Relaxed structures: Fm-3m LiBr(100) on I-42m Cu2ZnGeS4(001)

2 cells of LiBr(100) on 1 of Cu2ZnGeS4(001), with [010] along [100]; the film is strained by −3.3% and −3.3% in the plane and +2.6% along its normal. The learned potential PET-MAD placed the film on the substrate, for up to three pairs of terminations. DFT then relaxed up to 6 Å on each side of the interface, with the rest of the substrate held and the rest of the film rigid, and the same atoms of each slab alone.

The interface (14 Br, 10 Cu, 5 Ge, 14 Li, 20 S and 5 Zn atoms), relaxed in r2SCAN+rVV10:
68
Lattice="5.2623 0 0 0 5.2623 0 0 0 57.6" pbc="T T F"
Cu 2.623 0.004 7.022
S 1.218 1.538 7.28
S 4.032 3.737 7.279
Zn 5.259 0.003 8.613
Ge 2.628 2.635 8.657
S 3.899 1.348 10.01
S 1.359 3.926 10.01
Cu 2.632 0.003 11.314
Cu 0.004 2.632 11.287
S 1.276 1.276 12.607
S 3.986 3.986 12.607
Ge 0 0 13.953
Zn 2.631 2.631 13.953
S 3.986 1.276 15.298
S 1.276 3.986 15.298
Cu 2.631 0 16.598
Cu 0 2.631 16.598
S 1.355 1.355 17.897
S 3.907 3.907 17.897
Zn 0 0 19.243
Ge 2.631 2.631 19.243
S 3.907 1.355 20.588
S 1.355 3.907 20.588
Cu 2.631 0 21.888
Cu 0 2.631 21.888
S 1.276 1.276 23.187
S 3.986 3.986 23.187
Ge 0 0 24.533
Zn 2.631 2.631 24.533
S 3.986 1.276 25.878
S 1.276 3.986 25.878
Cu 0.001 2.631 27.189
Cu 2.632 5.262 27.166
S 1.367 1.346 28.471
S 3.895 3.914 28.472
Zn 0 0 29.828
Ge 2.631 2.629 29.824
S 4.035 1.49 31.167
S 1.231 3.774 31.166
Cu 2.646 5.252 31.835
Br 1.324 1.266 33.933
Li 3.983 1.422 33.943
Li 1.269 3.846 33.933
Br 3.93 4.002 33.931
Li 1.321 1.296 36.701
Br 3.948 1.334 36.709
Br 1.304 3.934 36.709
Li 3.931 3.973 36.712
Br 1.31 1.318 39.488
Li 3.942 1.318 39.488
Li 1.31 3.949 39.488
Br 3.942 3.949 39.488
Li 1.31 1.318 42.279
Br 3.942 1.318 42.279
Br 1.31 3.949 42.279
Li 3.942 3.949 42.279
Br 1.31 1.318 45.069
Li 3.942 1.318 45.069
Li 1.31 3.949 45.069
Br 3.942 3.949 45.069
Br 3.937 1.318 47.803
Br 1.306 3.949 47.803
Li 1.308 1.321 47.924
Li 3.939 3.952 47.924
Li 3.949 1.319 50.389
Li 1.318 3.95 50.389
Br 1.32 1.316 50.648
Br 3.951 3.947 50.648

The strained slab of Fm-3m LiBr(100) alone (14 Br and 14 Li atoms), relaxed in r2SCAN+rVV10:
28
Lattice="5.2623 0 0 0 5.2623 0 0 0 30.24" pbc="T T F"
Br 1.309 1.317 6.745
Br 3.942 3.949 6.748
Li 3.929 1.324 7.014
Li 1.301 3.947 7.016
Li 1.307 1.318 9.467
Li 3.94 3.952 9.484
Br 3.941 1.319 9.6
Br 1.31 3.95 9.602
Br 1.309 1.319 12.335
Li 3.94 1.319 12.335
Li 1.309 3.95 12.335
Br 3.94 3.95 12.335
Li 1.309 1.319 15.126
Br 3.94 1.319 15.126
Br 1.309 3.95 15.126
Li 3.94 3.95 15.126
Br 1.309 1.319 17.916
Li 3.94 1.319 17.916
Li 1.309 3.95 17.916
Br 3.94 3.95 17.916
Br 3.935 1.319 20.65
Br 1.304 3.95 20.65
Li 1.306 1.322 20.771
Li 3.937 3.953 20.771
Li 3.947 1.32 23.235
Li 1.316 3.951 23.235
Br 1.318 1.317 23.495
Br 3.949 3.948 23.495
